Relaxed crystal structures

ErAuSn (P63mc), relaxed in r2SCAN:
{"group": "P6_3mc", "cell": {"a": 4.637, "c": 7.411}, "sites": [["Er", "2a", 0, 0, 0], ["Au", "2b", "1/3", "2/3", 0.1647], ["Sn", "2b", "1/3", "2/3", 0.7727]]}

NiCu6Sn2 (P3m1), relaxed in r2SCAN:
{"group": "P3m1", "cell": {"a": 4.223, "c": 7.848}, "sites": [["Sn", "1a", 0, 0, 0], ["Ni", "1b", "1/3", "2/3", 0.1197], ["Cu", "1c", "2/3", "1/3", 0.2291], ["Cu", "1a", 0, 0, 0.3281], ["Sn", "1b", "1/3", "2/3", 0.4494], ["Cu", "1c", "2/3", "1/3", 0.5805], ["Cu", "1a", 0, 0, 0.6617], ["Cu", "1b", "1/3", "2/3", 0.7871], ["Cu", "1c", "2/3", "1/3", 0.89]]}

Mg8IrAu7Sn8 (F-43m), relaxed in r2SCAN:
{"group": "F-43m", "cell": {"a": 12.834}, "sites": [["Ir", "4a", 0, 0, 0], ["Au", "4b", 0.5, 0.5, 0.5], ["Au", "24g", -0.0007, 0.25, 0.25], ["Mg", "16e", 0.1235, 0.1235, 0.1235], ["Mg", "16e", 0.6262, 0.6262, 0.6262], ["Sn", "16e", 0.8805, 0.8805, 0.8805], ["Sn", "16e", 0.3753, 0.3753, 0.3753]]}

IrAu7Zn8Sn8 (P-42m), relaxed in r2SCAN:
{"group": "P-42m", "cell": {"a": 6.274, "c": 12.639}, "sites": [["Ir", "1a", 0, 0, 0], ["Au", "1b", 0.5, 0.5, 0.5], ["Au", "1c", 0, 0, 0.5], ["Au", "1d", 0.5, 0.5, 0], ["Au", "4m", 0, 0.5, 0.2484], ["Zn", "4n", 0.243, 0.243, 0.12], ["Zn", "4n", 0.2494, 0.2494, 0.6262], ["Sn", "4n", 0.2423, 0.2423, 0.88], ["Sn", "4n", 0.2498, 0.2498, 0.3741]]}

Mg9PtAu8Sn9 (I-4m2), relaxed in r2SCAN:
{"group": "I-4m2", "cell": {"a": 13.631, "c": 6.425}, "sites": [["Pt", "2a", 0, 0, 0], ["Au", "8g", 0.3337, 0.3337, 0], ["Au", "8i", 0.3328, 0, 0.0008], ["Mg", "2c", 0, 0.5, 0.25], ["Mg", "8i", 0.1646, 0, 0.7522], ["Mg", "8h", 0.3333, 0.8333, 0.25], ["Sn", "2d", 0, 0.5, 0.75], ["Sn", "8i", 0.1622, 0, 0.2436], ["Sn", "8h", 0.1667, 0.6667, 0.25]]}

Mg9PtAu8Sn5Ge4 (I-4m2), relaxed in r2SCAN:
{"group": "I-4m2", "cell": {"a": 13.391, "c": 6.322}, "sites": [["Pt", "2a", 0, 0, 0], ["Au", "8g", 0.3386, 0.3386, 0], ["Au", "8i", 0.3268, 0, 0.0092], ["Mg", "2c", 0, 0.5, 0.25], ["Mg", "8i", 0.1604, 0, 0.7556], ["Mg", "8h", 0.331, 0.831, 0.25], ["Sn", "2d", 0, 0.5, 0.75], ["Ge", "8i", 0.1579, 0, 0.2405], ["Sn", "8h", 0.167, 0.667, 0.25]]}

Mg8OsAu8Sn10 (I-4m2), relaxed in PBEsol:
{"group": "I-4m2", "cell": {"a": 13.665, "c": 6.415}, "sites": [["Os", "2a", 0, 0, 0], ["Au", "8g", 0.3339, 0.3339, 0], ["Au", "8i", 0.3301, 0, 0.0034], ["Sn", "2c", 0, 0.5, 0.25], ["Mg", "8i", 0.1655, 0, 0.7491], ["Mg", "8h", 0.3343, 0.8343, 0.25], ["Sn", "2d", 0, 0.5, 0.75], ["Sn", "8i", 0.1576, 0, 0.2361], ["Sn", "8h", 0.1689, 0.6689, 0.25]]}

Sc3Mg6ReAu8Sn9 (Imm2), relaxed in r2SCAN:
{"group": "Imm2", "cell": {"a": 13.802, "b": 13.656, "c": 6.417}, "sites": [["Re", "2a", 0, 0, 0], ["Au", "8e", 0.3308, 0.3325, 0.0024], ["Au", "4c", 0.334, 0, 0.0018], ["Au", "4d", 0, 0.3325, -0.0031], ["Sc", "2b", 0, 0.5, 0.2507], ["Sc", "4d", 0, 0.1617, 0.2511], ["Mg", "4c", 0.1711, 0, 0.7456], ["Mg", "8e", 0.334, 0.8346, 0.2512], ["Sn", "2b", 0, 0.5, 0.7497], ["Sn", "4c", 0.161, 0, 0.2329], ["Sn", "4d", 0, 0.1587, 0.759], ["Sn", "8e", 0.166, 0.6672, 0.25]]}

Y2Mg7OsAu8Sn9 (Imm2), relaxed in PBEsol:
{"group": "Imm2", "cell": {"a": 13.799, "b": 13.683, "c": 6.456}, "sites": [["Os", "2a", 0, 0, -0.004], ["Au", "8e", 0.327, 0.3336, 0.0065], ["Au", "4c", 0.3346, 0, 0], ["Au", "4d", 0, 0.3368, -0.008], ["Mg", "2b", 0, 0.5, 0.2484], ["Y", "4d", 0, 0.1639, 0.2547], ["Mg", "4c", 0.1674, 0, 0.7496], ["Mg", "8e", 0.3342, 0.8338, 0.2499], ["Sn", "2b", 0, 0.5, 0.7436], ["Sn", "4c", 0.164, 0, 0.2318], ["Sn", "4d", 0, 0.1587, 0.7586], ["Sn", "8e", 0.1656, 0.6656, 0.2531]]}

Sc3Mg6ReAg8Sn9 (Imm2), relaxed in r2SCAN:
{"group": "Imm2", "cell": {"a": 13.887, "b": 13.743, "c": 6.426}, "sites": [["Re", "2a", 0, 0, 0.0016], ["Ag", "8e", 0.3301, 0.3328, 0.0053], ["Ag", "4c", 0.3324, 0, 0.0038], ["Ag", "4d", 0, 0.3315, -0.0087], ["Sc", "2b", 0, 0.5, 0.2496], ["Sc", "4d", 0, 0.1614, 0.2511], ["Mg", "4c", 0.1703, 0, 0.75], ["Mg", "8e", 0.3327, 0.8345, 0.2511], ["Sn", "2b", 0, 0.5, 0.7484], ["Sn", "4c", 0.1596, 0, 0.2365], ["Sn", "4d", 0, 0.1569, 0.7586], ["Sn", "8e", 0.1638, 0.6674, 0.2509]]}

Sc6Mg6ReAu11Sn12 (Pm), relaxed in PBEsol:
{"group": "Pm", "cell": {"a": 9.133, "b": 13.648, "c": 6.383, "beta": 89.93}, "sites": [["Re", "1a", -0.001, 0, 0.0013], ["Au", "2c", -0.0025, 0.3331, 0.9956], ["Sc", "1b", 0, 0.5, 0.2469], ["Sc", "2c", 0.0012, 0.1639, 0.2485], ["Sn", "1b", 0.0002, 0.5, 0.7469], ["Sn", "2c", -0.0014, 0.1594, 0.7584], ["Au", "1b", 0.2515, 0.5, 0.4986], ["Au", "2c", 0.2526, 0.1675, 0.4989], ["Sc", "1a", 0.2457, 0, 0.7545], ["Sc", "2c", 0.2491, 0.3326, 0.7501], ["Sn", "1a", 0.2363, 0, 0.2446], ["Sn", "2c", 0.249, 0.3335, 0.2483], ["Au", "1a", 0.4987, 0, 0.0052], ["Au", "2c", 0.5003, 0.3338, 0.0022], ["Mg", "1b", 0.5023, 0.5, 0.2508], ["Mg", "2c", 0.4999, 0.1666, 0.2505], ["Sn", "1b", 0.5006, 0.5, 0.7503], ["Sn", "2c", 0.4985, 0.1671, 0.7527], ["Au", "1b", 0.7497, 0.5, 0.5009], ["Au", "2c", 0.7467, 0.1675, 0.501], ["Mg", "1a", 0.7429, 0, 0.7447], ["Mg", "2c", 0.7479, 0.3341, 0.7499], ["Sn", "1a", 0.7591, 0, 0.2381], ["Sn", "2c", 0.7501, 0.3337, 0.25]]}

Sc6Mg6ReAu11Sn12 (Pm), relaxed in r2SCAN:
{"group": "Pm", "cell": {"a": 9.178, "b": 13.726, "c": 6.418, "beta": 89.96}, "sites": [["Re", "1a", -0.0016, 0, 0.002], ["Au", "2c", -0.0031, 0.3333, 0.9955], ["Sc", "1b", -0.0004, 0.5, 0.247], ["Sc", "2c", 0.0009, 0.1648, 0.25], ["Sn", "1b", -0.0004, 0.5, 0.7467], ["Sn", "2c", -0.0018, 0.1585, 0.7602], ["Au", "1b", 0.252, 0.5, 0.4985], ["Au", "2c", 0.2535, 0.1676, 0.4986], ["Sc", "1a", 0.2468, 0, 0.7534], ["Sc", "2c", 0.2491, 0.3327, 0.7501], ["Sn", "1a", 0.2355, 0, 0.2436], ["Sn", "2c", 0.2497, 0.3337, 0.2481], ["Au", "1a", 0.4993, 0, 0.006], ["Au", "2c", 0.5006, 0.334, 0.0023], ["Mg", "1b", 0.5023, 0.5, 0.2506], ["Mg", "2c", 0.5, 0.1669, 0.2502], ["Sn", "1b", 0.5011, 0.5, 0.7507], ["Sn", "2c", 0.4989, 0.1672, 0.7535], ["Au", "1b", 0.7489, 0.5, 0.501], ["Au", "2c", 0.7457, 0.1678, 0.5017], ["Mg", "1a", 0.742, 0, 0.7439], ["Mg", "2c", 0.7476, 0.3343, 0.7502], ["Sn", "1a", 0.7599, 0, 0.2379], ["Sn", "2c", 0.7494, 0.3338, 0.2505]]}
